Relaxed structures: Pm-3m SrTiO3(100) on I4/mmm Sr2TiO4(001)

1 cell of SrTiO3(100) on 1 of Sr2TiO4(001), with [001] along [010]; the film is strained by −0.5% and −0.5% in the plane and +0.5% along its normal. The learned potential PET-MAD placed the film on the substrate, for up to three pairs of terminations. DFT then relaxed up to 6 Å on each side of the interface, with the rest of the substrate held and the rest of the film rigid, and the same atoms of each slab alone.

The interface (27 O, 11 Sr and 8 Ti atoms), relaxed in r2SCAN+rVV10:
46
Lattice="3.8813 0 0 0 3.8813 0 0 0 50.4" pbc="T T F"
O 3.874 3.88 7.182
Sr 1.946 1.946 7.348
Ti 0.002 0.004 9.122
O 1.937 0.001 9.135
O 3.878 1.942 9.133
Sr 1.942 1.944 10.98
O 3.876 0.001 11.135
O 1.941 1.941 13.448
Sr 0 0 13.606
O 1.941 0 15.437
O 0 1.941 15.437
Ti 1.941 1.941 15.437
Sr 0 0 17.268
O 1.941 1.941 17.427
O 0.001 3.881 19.726
Sr 1.945 1.938 19.913
O 0.002 1.94 21.71
Ti 0.009 3.876 21.678
O 1.941 3.881 21.71
Sr 1.945 1.937 23.691
O 0.001 3.881 23.662
O 1.94 0 25.616
O 3.88 1.94 25.616
Ti 0.009 3.876 25.613
Sr 1.945 1.939 27.576
O 0.001 3.879 27.57
O 0.001 1.938 29.523
Ti 0.006 3.879 29.524
O 1.942 3.878 29.523
Sr 1.943 1.938 31.477
O 0.003 3.879 31.477
O 0.003 1.938 33.438
Ti 0.003 3.879 33.438
O 1.943 3.879 33.438
Sr 1.943 1.938 35.399
O 0.003 3.879 35.399
O 0.003 1.938 37.361
Ti 0.003 3.879 37.361
O 1.943 3.879 37.361
Sr 1.945 1.939 39.261
O 0.002 3.878 39.301
O 0.002 1.937 41.274
Ti 0.003 3.88 41.317
O 1.943 3.877 41.272
Sr 1.946 1.94 43.025
O 0.001 3.876 43.226

The strained slab of Pm-3m SrTiO3(100) alone (15 O, 5 Sr and 5 Ti atoms), relaxed in r2SCAN+rVV10:
25
Lattice="3.8813 0 0 0 3.8813 0 0 0 30.72" pbc="T T F"
O 0.03 1.907 6.572
O 1.974 3.851 6.572
Ti 3.849 0.036 6.651
Sr 1.933 1.948 8.39
O 0.011 3.873 8.497
O 1.941 0.005 10.461
O 0 1.944 10.461
Ti 0.008 3.87 10.472
Sr 1.945 1.938 12.406
O 0.004 3.879 12.406
O 0.004 1.938 14.367
Ti 0.004 3.879 14.367
O 1.945 3.879 14.367
Sr 1.945 1.938 16.328
O 0.004 3.879 16.328
O 0.004 1.938 18.29
Ti 0.004 3.879 18.29
O 1.945 3.879 18.29
Sr 1.947 1.939 20.19
O 0.004 3.877 20.231
O 0.004 1.936 22.203
Ti 0.004 3.879 22.247
O 1.944 3.877 22.202
Sr 1.948 1.939 23.954
O 0.002 3.876 24.155

The interface (27 O, 11 Sr and 8 Ti atoms), relaxed in r2SCAN+rVV10:
46
Lattice="3.8813 0 0 0 3.8813 0 0 0 50.4" pbc="T T F"
O 3.874 3.88 6.985
Sr 1.946 1.946 7.151
Ti 0.002 0.004 8.925
O 1.937 0.001 8.938
O 3.878 1.942 8.937
Sr 1.942 1.944 10.783
O 3.876 0.001 10.938
O 1.941 1.941 13.251
Sr 0 0 13.41
O 1.941 0 15.241
O 0 1.941 15.241
Ti 1.941 1.941 15.241
Sr 0 0 17.071
O 1.941 1.941 17.23
O 0.003 3.879 19.536
Sr 1.943 1.938 19.695
O 0.003 1.937 21.521
Ti 0.003 3.878 21.522
O 1.944 3.878 21.521
Sr 1.944 1.937 23.339
O 0.003 3.878 23.506
O 1.946 1.936 25.8
Sr 0.005 3.877 25.986
O 0.005 1.936 27.784
Ti 1.946 1.936 27.752
O 1.946 3.877 27.784
O 1.947 1.935 29.737
Sr 0.005 3.877 29.764
O 0.006 1.936 31.687
Ti 1.946 1.936 31.687
O 1.946 3.876 31.687
O 1.946 1.936 33.648
Sr 0.006 3.876 33.648
O 0.006 1.936 35.61
Ti 1.946 1.936 35.61
O 1.946 3.876 35.61
O 1.946 1.936 37.571
Sr 0.006 3.876 37.571
O 0.019 1.933 39.517
Ti 1.923 1.939 39.498
O 1.963 3.874 39.515
O 1.96 1.933 41.472
Sr 3.868 3.88 41.57
Ti 1.897 1.948 43.316
O 0.049 1.927 43.411
O 1.987 3.865 43.41

The strained slab of Pm-3m SrTiO3(100) alone (15 O, 5 Sr and 5 Ti atoms), relaxed in r2SCAN+rVV10:
25
Lattice="3.8813 0 0 0 3.8813 0 0 0 30.72" pbc="T T F"
O 1.952 1.933 6.561
Sr 0.009 3.874 6.764
O 0.011 1.933 8.516
Ti 1.949 1.933 8.473
O 1.952 3.874 8.516
O 1.951 1.933 10.482
Sr 0.01 3.874 10.526
O 0.011 1.933 12.43
Ti 1.951 1.933 12.43
O 1.951 3.874 12.43
O 1.951 1.933 14.392
Sr 0.011 3.874 14.392
O 0.011 1.933 16.353
Ti 1.951 1.933 16.353
O 1.951 3.874 16.353
O 1.951 1.933 18.314
Sr 0.011 3.874 18.314
Ti 1.927 1.937 20.241
O 0.023 1.931 20.26
O 1.968 3.872 20.259
O 1.964 1.931 22.215
Sr 3.873 3.878 22.314
Ti 1.901 1.945 24.059
O 0.053 1.925 24.154
O 1.992 3.863 24.154
